Relaxed structures from a DFT study of As on S's site in free-standing monolayer 2H-WS2

They can include metastable forms and reference structures, such as a clean host or a free molecule. Learned potentials proposed many of the starting structures, and made any amorphous part.

A slab (AsS71W36, charge -1), relaxed in r2SCAN+rVV10:
108
Lattice="19.0199 0 0 -9.5099 16.4717 0 0 0 19" pbc="T T F"
S 3.172 1.822 7.831
S 6.342 1.826 7.826
S 9.51 1.827 7.827
S 12.679 1.826 7.827
S 15.848 1.822 7.832
S -1.579 4.581 7.832
S 1.579 4.581 7.832
S 4.753 4.574 7.826
S 7.925 4.573 7.825
S 11.096 4.573 7.826
S 14.267 4.574 7.826
S -3.167 7.323 7.826
S 0.001 7.323 7.829
S 3.168 7.324 7.827
S 6.338 7.321 7.826
S 9.51 7.32 7.825
S 12.682 7.321 7.825
S -4.752 10.067 7.827
S -1.583 10.068 7.828
S 1.585 10.068 7.829
S 4.753 10.067 7.827
S 7.924 10.067 7.826
S 11.097 10.067 7.826
S -6.335 12.811 7.826
S -3.167 12.811 7.828
S 0.001 12.811 7.829
S 3.169 12.811 7.829
S 6.337 12.811 7.827
S 9.511 12.813 7.826
S -7.917 15.559 7.832
S -4.752 15.555 7.829
S -1.583 15.554 7.828
S 1.585 15.554 7.829
S 4.754 15.555 7.83
S 7.917 15.558 7.832
S 0 1.83 7.858
W 1.589 2.747 9.401
W 4.758 2.743 9.387
W 7.926 2.743 9.388
W 11.095 2.743 9.389
W 14.262 2.743 9.387
W 17.432 2.748 9.401
W -3.169 5.494 9.387
W 0 5.498 9.396
W 3.169 5.494 9.387
W 6.339 5.49 9.387
W 9.51 5.489 9.387
W 12.681 5.49 9.387
W -4.753 8.237 9.388
W -1.584 8.239 9.391
W 1.584 8.239 9.391
W 4.754 8.237 9.389
W 7.925 8.236 9.387
W 11.096 8.236 9.387
W -6.337 10.981 9.388
W -3.168 10.981 9.39
W 0.001 10.982 9.392
W 3.169 10.982 9.391
W 6.339 10.981 9.389
W 9.51 10.982 9.387
W -7.921 13.725 9.387
W -4.751 13.725 9.391
W -1.583 13.725 9.392
W 1.584 13.725 9.392
W 4.752 13.725 9.391
W 7.922 13.725 9.387
W -6.333 16.468 9.395
W -3.167 16.469 9.391
W 0 16.47 9.391
W 3.168 16.469 9.391
W 6.335 16.468 9.396
W 9.511 16.467 9.401
S 4.754 4.574 10.948
S 7.925 4.575 10.949
S 11.096 4.575 10.949
S 14.266 4.575 10.948
S 6.34 7.32 10.949
S 9.51 7.32 10.948
S 12.681 7.32 10.949
S 7.926 10.066 10.949
S 11.095 10.066 10.949
S 9.511 12.812 10.948
S 3.173 1.83 10.956
S 6.34 1.829 10.951
S 9.51 1.829 10.952
S 12.68 1.829 10.952
S 15.848 1.83 10.956
S -1.586 4.578 10.956
S 1.587 4.577 10.956
S -3.169 7.321 10.952
S 0 7.326 10.956
S 3.17 7.321 10.952
S -4.754 10.066 10.952
S -1.585 10.067 10.954
S 1.585 10.068 10.954
S 4.755 10.066 10.952
S -6.338 12.811 10.952
S -3.168 12.81 10.954
S 0.001 12.811 10.955
S 3.169 12.81 10.955
S 6.34 12.811 10.952
S -7.923 15.554 10.955
S -4.75 15.553 10.955
S -1.583 15.555 10.954
S 1.584 15.555 10.954
S 4.751 15.553 10.956
S 7.925 15.554 10.956
As 0 1.83 11.175

A slab (AsS71W36, charge -1), relaxed in HSE06:
108
Lattice="18.9535 0 0 -9.4768 16.4142 0 0 0 19" pbc="T T F"
S 3.162 1.816 7.835
S 6.319 1.82 7.83
S 9.477 1.821 7.831
S 12.634 1.82 7.83
S 15.791 1.815 7.835
S -1.574 4.567 7.834
S 1.574 4.566 7.835
S 4.737 4.559 7.83
S 7.897 4.558 7.83
S 11.057 4.558 7.83
S 14.217 4.559 7.83
S -3.157 7.298 7.83
S 0 7.297 7.833
S 3.157 7.299 7.831
S 6.316 7.296 7.83
S 9.477 7.295 7.83
S 12.637 7.295 7.83
S -4.736 10.032 7.831
S -1.578 10.033 7.832
S 1.579 10.033 7.832
S 4.737 10.032 7.831
S 7.896 10.032 7.83
S 11.058 10.032 7.83
S -6.314 12.767 7.83
S -3.157 12.767 7.832
S 0 12.767 7.833
S 3.157 12.767 7.832
S 6.314 12.767 7.83
S 9.477 12.768 7.83
S -7.888 15.504 7.835
S -4.737 15.501 7.833
S -1.578 15.5 7.832
S 1.579 15.5 7.832
S 4.737 15.501 7.833
S 7.889 15.504 7.835
S 0 1.824 7.859
W 1.585 2.739 9.398
W 4.742 2.734 9.386
W 7.898 2.734 9.388
W 11.056 2.734 9.388
W 14.212 2.733 9.386
W 17.368 2.739 9.398
W -3.159 5.475 9.386
W 0 5.479 9.394
W 3.159 5.475 9.386
W 6.317 5.471 9.386
W 9.477 5.471 9.387
W 12.636 5.471 9.386
W -4.737 8.208 9.388
W -1.579 8.211 9.39
W 1.579 8.211 9.39
W 4.737 8.209 9.388
W 7.897 8.207 9.387
W 11.057 8.207 9.387
W -6.316 10.943 9.388
W -3.157 10.943 9.39
W 0 10.944 9.391
W 3.158 10.944 9.39
W 6.316 10.943 9.388
W 9.477 10.943 9.386
W -7.894 13.677 9.386
W -4.735 13.677 9.39
W -1.578 13.678 9.391
W 1.578 13.678 9.391
W 4.735 13.677 9.39
W 7.894 13.676 9.386
W -6.312 16.411 9.394
W -3.156 16.412 9.39
W 0 16.413 9.39
W 3.156 16.412 9.39
W 6.312 16.411 9.394
W 9.477 16.408 9.398
S 3.161 1.824 10.95
S 6.318 1.823 10.946
S 9.477 1.823 10.946
S 12.635 1.823 10.946
S 15.792 1.824 10.95
S -1.581 4.561 10.95
S 4.737 4.559 10.943
S 7.897 4.559 10.944
S 11.057 4.559 10.944
S 14.216 4.559 10.942
S -3.158 7.296 10.946
S 0 7.3 10.95
S 3.159 7.296 10.947
S 6.318 7.295 10.944
S 9.477 7.295 10.944
S 12.636 7.295 10.944
S -4.738 10.031 10.946
S -1.579 10.033 10.949
S 1.58 10.033 10.949
S 4.738 10.031 10.947
S 7.898 10.031 10.944
S 11.056 10.031 10.944
S -6.317 12.766 10.946
S -3.157 12.766 10.949
S 0 12.767 10.949
S 3.158 12.766 10.949
S 6.317 12.766 10.947
S 9.477 12.768 10.943
S -7.896 15.5 10.95
S -4.734 15.5 10.95
S -1.578 15.501 10.949
S 1.578 15.501 10.949
S 4.734 15.5 10.95
S 7.897 15.5 10.95
S 1.581 4.562 10.95
As 0 1.824 11.17

A slab (AsS71W36, charge -2, net moment 1 μB), relaxed in r2SCAN+rVV10:
108
Lattice="19.0199 0 0 -9.5099 16.4717 0 0 0 19" pbc="T T F"
S 3.17 1.822 7.832
S 6.339 1.827 7.828
S 9.51 1.828 7.828
S 12.68 1.827 7.828
S 15.849 1.822 7.833
S -1.578 4.579 7.834
S 1.577 4.579 7.834
S 4.752 4.572 7.828
S 7.924 4.573 7.827
S 11.095 4.573 7.827
S 14.268 4.572 7.828
S -3.168 7.322 7.827
S 0 7.32 7.831
S 3.168 7.322 7.827
S 6.337 7.32 7.827
S 9.51 7.319 7.826
S 12.682 7.32 7.827
S -4.754 10.065 7.828
S -1.584 10.066 7.83
S 1.583 10.067 7.83
S 4.753 10.065 7.828
S 7.924 10.067 7.828
S 11.095 10.067 7.828
S -6.337 12.812 7.828
S -3.17 12.811 7.83
S -0.001 12.81 7.83
S 3.169 12.811 7.83
S 6.337 12.812 7.828
S 9.51 12.813 7.826
S -7.919 15.56 7.835
S -4.755 15.555 7.831
S -1.584 15.555 7.83
S 1.584 15.555 7.83
S 4.755 15.554 7.831
S 7.918 15.559 7.835
S -0.001 1.829 7.861
W 3.176 -0.001 9.395
W 9.51 -0.001 9.389
W 15.843 -0.001 9.395
W 1.588 2.745 9.402
W 4.755 2.741 9.386
W 7.924 2.743 9.387
W 11.095 2.743 9.387
W 14.264 2.741 9.387
W 17.431 2.745 9.403
W -3.168 5.493 9.386
W -0.001 5.496 9.395
W 3.167 5.493 9.386
W 6.339 5.489 9.386
W 9.509 5.489 9.386
W 12.681 5.489 9.386
W -4.753 8.234 9.387
W -1.587 8.236 9.39
W 1.586 8.236 9.39
W 4.752 8.234 9.387
W 7.924 8.234 9.386
W 11.095 8.234 9.386
W -6.338 10.983 9.387
W -3.169 10.981 9.389
W 0 10.982 9.39
W 3.169 10.981 9.389
W 6.337 10.983 9.387
W 9.51 10.984 9.386
W -7.923 13.723 9.386
W -4.754 13.725 9.39
W -1.585 13.725 9.39
W 1.584 13.725 9.39
W 4.753 13.724 9.39
W 7.923 13.723 9.386
W -9.511 16.47 9.403
W -3.17 16.469 9.39
W 3.169 16.469 9.39
S 6.338 1.829 10.948
S 9.509 1.829 10.948
S 12.68 1.829 10.948
S 4.753 4.573 10.944
S 7.925 4.575 10.945
S 11.094 4.575 10.945
S 14.267 4.573 10.944
S -3.171 7.32 10.949
S 3.17 7.32 10.949
S 6.338 7.32 10.945
S 9.51 7.319 10.944
S 12.681 7.319 10.945
S -4.755 10.064 10.947
S -1.585 10.067 10.949
S 1.584 10.067 10.95
S 4.755 10.064 10.947
S 7.926 10.066 10.945
S 11.094 10.066 10.944
S -6.339 12.811 10.949
S -3.17 12.81 10.95
S 3.169 12.81 10.95
S 6.339 12.811 10.949
S 9.51 12.812 10.946
S -1.583 15.556 10.949
S 1.583 15.556 10.949
S 3.173 1.83 10.955
S 15.846 1.83 10.955
S -1.586 4.577 10.954
S 1.585 4.577 10.954
S 0 7.325 10.952
S 0 12.81 10.95
S -7.924 15.554 10.952
S -4.751 15.553 10.952
S 4.751 15.552 10.952
S 7.924 15.554 10.953
As -0.001 1.829 11.174

A slab (AsS71W36, charge +1, net moment 2 μB), relaxed in rev-vdW-DF2:
108
Lattice="19.0394 0 0 -9.5197 16.4886 0 0 0 19" pbc="T T F"
S 0 1.832 7.802
S 3.176 1.832 7.794
S 6.35 1.829 7.792
S 9.52 1.831 7.794
S 12.689 1.829 7.792
S 15.863 1.832 7.793
S -1.588 4.583 7.792
S 1.588 4.583 7.792
S 4.762 4.581 7.792
S 7.934 4.579 7.791
S 11.106 4.58 7.791
S 14.277 4.582 7.793
S -3.173 7.333 7.791
S 0 7.329 7.794
S 3.173 7.334 7.79
S 6.347 7.329 7.79
S 9.52 7.328 7.792
S 12.693 7.33 7.791
S -4.759 10.078 7.794
S -1.586 10.078 7.793
S 1.586 10.078 7.792
S 4.759 10.078 7.793
S 7.933 10.076 7.791
S 11.107 10.076 7.792
S -6.342 12.823 7.793
S -3.172 12.825 7.794
S 0 12.825 7.796
S 3.172 12.825 7.793
S 6.342 12.823 7.792
S 9.52 12.822 7.794
S -7.931 15.57 7.795
S -4.76 15.572 7.797
S -1.586 15.571 7.794
S 1.586 15.571 7.793
S 4.759 15.573 7.796
S 7.932 15.57 7.794
W 0 0.011 9.373
W 3.173 0 9.372
W 6.35 -0.001 9.372
W 12.689 0 9.371
W 15.867 0 9.371
W -1.577 2.743 9.371
W 1.577 2.744 9.371
W 4.765 2.748 9.368
W 7.934 2.748 9.37
W 11.106 2.748 9.369
W 14.274 2.748 9.368
W -3.175 5.501 9.367
W 0 5.496 9.369
W 3.176 5.501 9.367
W 6.349 5.498 9.367
W 9.52 5.496 9.368
W 12.69 5.498 9.367
W -4.76 8.245 9.37
W -1.588 8.248 9.37
W 1.588 8.248 9.369
W 4.76 8.245 9.368
W 7.933 8.245 9.368
W 11.107 8.244 9.369
W -6.346 10.992 9.371
W -3.171 10.993 9.371
W 0 10.992 9.371
W 3.171 10.994 9.37
W 6.346 10.992 9.369
W 9.52 10.989 9.368
W -7.93 13.736 9.37
W -4.757 13.738 9.372
W -1.587 13.741 9.372
W 1.587 13.741 9.371
W 4.758 13.738 9.371
W 7.93 13.736 9.369
W 0 16.487 9.371
S 3.174 1.835 10.944
S 6.349 1.832 10.948
S 9.52 1.832 10.946
S 12.691 1.831 10.947
S 15.865 1.834 10.944
S -1.588 4.581 10.943
S 1.589 4.581 10.943
S 4.762 4.582 10.943
S 7.934 4.581 10.945
S 11.106 4.581 10.946
S 14.278 4.582 10.943
S -3.173 7.331 10.947
S 0 7.328 10.945
S 3.174 7.331 10.946
S 6.347 7.329 10.945
S 9.519 7.328 10.945
S 12.692 7.328 10.946
S -4.759 10.076 10.947
S -1.586 10.077 10.949
S 1.586 10.077 10.948
S 4.759 10.076 10.946
S 7.933 10.075 10.946
S 11.106 10.075 10.947
S -6.344 12.822 10.949
S -3.171 12.824 10.95
S 0 12.824 10.948
S 3.172 12.824 10.949
S 6.344 12.822 10.948
S 9.519 12.821 10.945
S -7.934 15.571 10.945
S -4.76 15.573 10.948
S -1.585 15.572 10.95
S 1.586 15.571 10.949
S 4.76 15.573 10.947
S 7.934 15.57 10.945
As 0 1.832 11.21

A slab (AsS71W36, net moment 1 μB), relaxed in rev-vdW-DF2:
108
Lattice="19.0394 0 0 -9.5197 16.4886 0 0 0 19" pbc="T T F"
S 0 1.841 7.822
S 3.184 1.829 7.796
S 6.35 1.829 7.799
S 9.52 1.831 7.799
S 12.689 1.829 7.799
S 15.855 1.829 7.796
S -1.58 4.578 7.816
S 1.58 4.578 7.816
S 4.761 4.584 7.8
S 7.935 4.58 7.798
S 11.104 4.58 7.798
S 14.278 4.584 7.8
S -3.172 7.33 7.804
S 0 7.329 7.807
S 3.172 7.33 7.804
S 6.345 7.33 7.801
S 9.52 7.331 7.8
S 12.695 7.33 7.801
S -4.759 10.078 7.803
S -1.584 10.074 7.805
S 1.584 10.074 7.805
S 4.759 10.078 7.803
S 7.933 10.078 7.801
S 11.106 10.078 7.801
S -6.341 12.823 7.799
S -3.173 12.822 7.802
S 0 12.823 7.803
S 3.173 12.822 7.802
S 6.341 12.823 7.799
S 9.52 12.828 7.803
S -7.931 15.573 7.798
S -4.759 15.572 7.803
S -1.584 15.569 7.798
S 1.584 15.569 7.798
S 4.759 15.572 7.803
S 7.931 15.573 7.799
W 0.001 0.011 9.37
W 3.176 0.008 9.377
W 15.864 0.008 9.377
W 1.601 2.727 9.39
W 4.765 2.75 9.373
W 7.934 2.748 9.374
W 11.105 2.748 9.374
W 14.275 2.75 9.373
W 17.438 2.727 9.39
W 0 5.508 9.388
W 3.177 5.498 9.379
W 6.35 5.496 9.375
W 9.52 5.498 9.375
W 12.689 5.496 9.375
W 15.862 5.498 9.379
W -4.759 8.247 9.378
W -1.587 8.244 9.382
W 1.587 8.244 9.382
W 4.759 8.247 9.378
W 7.932 8.246 9.376
W 11.107 8.245 9.376
W -6.347 10.994 9.378
W -3.171 10.992 9.379
W 0 10.994 9.38
W 3.171 10.992 9.379
W 6.347 10.994 9.378
W 9.52 10.994 9.376
W -7.926 13.741 9.375
W -4.758 13.738 9.377
W -1.587 13.74 9.377
W 1.587 13.739 9.378
W 4.758 13.738 9.377
W 7.926 13.741 9.375
W -3.167 16.485 9.375
W 0 16.487 9.375
W 3.167 16.485 9.375
S 6.349 1.83 10.949
S 9.52 1.832 10.95
S 12.69 1.83 10.949
S 9.52 12.83 10.948
S -7.935 15.579 10.947
S -4.758 15.574 10.95
S 7.935 15.58 10.946
S 3.189 1.829 10.962
S 15.851 1.829 10.962
S -1.591 4.574 10.952
S 1.591 4.574 10.953
S 4.764 4.581 10.951
S 7.936 4.579 10.951
S 11.104 4.579 10.951
S 14.275 4.581 10.951
S -3.176 7.328 10.957
S 0 7.334 10.963
S 3.176 7.328 10.957
S 6.347 7.328 10.952
S 9.52 7.33 10.951
S 12.693 7.328 10.952
S -4.76 10.078 10.954
S -1.586 10.077 10.957
S 1.586 10.077 10.957
S 4.76 10.078 10.954
S 7.935 10.077 10.952
S 11.105 10.077 10.952
S -6.344 12.825 10.954
S -3.173 12.824 10.954
S 0 12.827 10.954
S 3.173 12.824 10.954
S 6.344 12.825 10.954
S -1.584 15.571 10.953
S 1.584 15.571 10.953
S 4.758 15.574 10.95
As 0 1.845 11.204

A slab (AsS71W36, charge -1), relaxed in rev-vdW-DF2:
108
Lattice="19.0394 0 0 -9.5197 16.4886 0 0 0 19" pbc="T T F"
S 0 1.832 7.839
S 3.174 1.824 7.813
S 6.348 1.828 7.807
S 9.52 1.83 7.807
S 12.692 1.828 7.807
S 15.865 1.824 7.814
S -1.581 4.586 7.813
S 1.58 4.585 7.813
S 4.757 4.579 7.807
S 7.932 4.578 7.807
S 11.107 4.578 7.807
S 14.282 4.579 7.807
S -3.171 7.331 7.807
S 0 7.33 7.809
S 3.171 7.331 7.807
S 6.345 7.329 7.807
S 9.52 7.328 7.807
S 12.695 7.328 7.807
S -4.758 10.077 7.807
S -1.585 10.078 7.808
S 1.586 10.079 7.808
S 4.758 10.078 7.808
S 7.932 10.078 7.807
S 11.107 10.078 7.807
S -6.343 12.825 7.807
S -3.171 12.825 7.808
S 0 12.825 7.808
S 3.171 12.825 7.808
S 6.343 12.825 7.808
S 9.52 12.827 7.807
S -7.926 15.576 7.813
S -4.758 15.571 7.809
S -1.585 15.571 7.808
S 1.586 15.571 7.808
S 4.759 15.572 7.81
S 7.926 15.575 7.814
W 4.762 2.745 9.38
W 7.933 2.746 9.382
W 11.106 2.746 9.382
W 14.277 2.745 9.381
W -1.59 2.75 9.396
W 1.59 2.75 9.395
W -3.173 5.5 9.381
W -0.001 5.505 9.389
W 3.172 5.5 9.381
W 6.345 5.495 9.381
W 9.519 5.495 9.381
W 12.694 5.495 9.381
W -4.758 8.246 9.382
W -1.586 8.248 9.384
W 1.585 8.249 9.384
W 4.758 8.246 9.382
W 7.932 8.245 9.381
W 11.107 8.245 9.381
W -6.344 10.993 9.382
W -3.172 10.993 9.383
W 0 10.994 9.384
W 3.172 10.994 9.383
W 6.344 10.993 9.382
W 9.52 10.994 9.381
W -7.929 13.74 9.38
W -4.756 13.739 9.384
W -1.585 13.74 9.384
W 1.585 13.74 9.384
W 4.756 13.739 9.384
W 7.93 13.74 9.381
W -6.339 16.485 9.389
W -3.17 16.486 9.384
W 0 16.487 9.383
W 3.171 16.486 9.384
W 6.34 16.485 9.39
W 9.52 16.485 9.396
S 3.175 1.831 10.962
S 6.346 1.831 10.957
S 9.519 1.831 10.957
S 12.692 1.831 10.958
S 15.864 1.832 10.963
S -1.587 4.583 10.962
S 1.587 4.582 10.962
S 4.757 4.579 10.954
S 7.932 4.579 10.955
S 11.107 4.58 10.956
S 14.282 4.579 10.954
S -3.172 7.33 10.958
S 0 7.335 10.962
S 3.172 7.329 10.958
S 6.345 7.328 10.956
S 9.52 7.328 10.955
S 12.694 7.328 10.956
S -4.759 10.077 10.957
S -1.586 10.079 10.959
S 1.586 10.079 10.959
S 4.759 10.077 10.958
S 7.933 10.077 10.956
S 11.107 10.077 10.955
S -6.345 12.825 10.957
S -3.171 12.824 10.959
S 0 12.825 10.96
S 3.171 12.824 10.96
S 6.345 12.825 10.958
S 9.52 12.827 10.954
S -7.931 15.571 10.961
S -4.754 15.569 10.961
S -1.585 15.571 10.959
S 1.585 15.571 10.959
S 4.755 15.569 10.962
S 7.932 15.571 10.963
As 0 1.832 11.193
